Relaxed surfaces of Ba6Zn2Ga (Fmmm)

Miller indices refer to the conventional cell with roughly a = 5.9 Å, b = 15.1 Å, c = 17.7 Å. A slab's termination, or an adsorbate's site, needn't be the most stable one. Unless it was free, the lattice is the bulk crystal's, which may come from another functional.

A (010) slab (12 Ba, 2 Ga and 4 Zn atoms), relaxed in r2SCAN+rVV10:
18
Lattice="5.8284 0 0 2.9142 8.7344 0 0 0 27.068" pbc="T T F"
Ba 0 0 7.915
Ba 2.914 2.896 7.881
Ba 5.828 5.838 7.881
Ga 2.914 0 9.693
Zn 5.828 2.943 9.708
Zn 2.914 5.791 9.708
Ba 0 0 11.637
Ba 2.914 2.891 11.62
Ba 5.828 5.844 11.62
Ba 2.914 0 15.43
Ba 5.828 2.891 15.448
Ba 2.914 5.844 15.448
Ga 0 0 17.375
Zn 2.914 2.943 17.36
Zn 5.828 5.791 17.36
Ba 2.914 0 19.153
Ba 5.828 2.896 19.187
Ba 2.914 5.838 19.187
